Relaxed crystal structures

Pb2ThSe4 (I-42d), relaxed in r2SCAN+rVV10:
{"group": "I-42d", "cell": {"a": 9.046, "c": 9.104}, "sites": [["Th", "4a", 0, 0, 0], ["Pb", "8d", 0.3766, 0.25, 0.125], ["Se", "16e", 0.0678, 0.3169, 0.955]]}

La2SnSe4 (I212121), relaxed in r2SCAN+rVV10:
{"group": "I2_12_12_1", "cell": {"a": 9.089, "b": 9.056, "c": 9.114}, "sites": [["Sn", "4c", 0, 0.25, 0.1589], ["La", "4a", 0.6288, 0, 0.25], ["La", "4b", 0.25, 0.8906, 0], ["Se", "8d", 0.0751, 0.5736, 0.0716], ["Se", "8d", 0.3227, 0.1778, 0.1836]]}

La2SnSe4 (C2), no spin, relaxed in r2SCAN+rVV10:
{"group": "I2", "cell": {"a": 9.096, "b": 9.097, "c": 9.104, "beta": 89.92}, "sites": [["Sn", "4c", 0.7528, 0.267, 0.1535], ["La", "4c", 0.3803, 0.0024, 0.2472], ["La", "2a", 0, 0.9005, 0], ["La", "2b", 0, 0.1134, 0.5], ["Se", "4c", 0.8235, 0.5656, 0.069], ["Se", "4c", 0.6741, 0.918, 0.0726], ["Se", "4c", 0.0795, 0.1809, 0.1822], ["Se", "4c", 0.4335, 0.325, 0.1861]]}
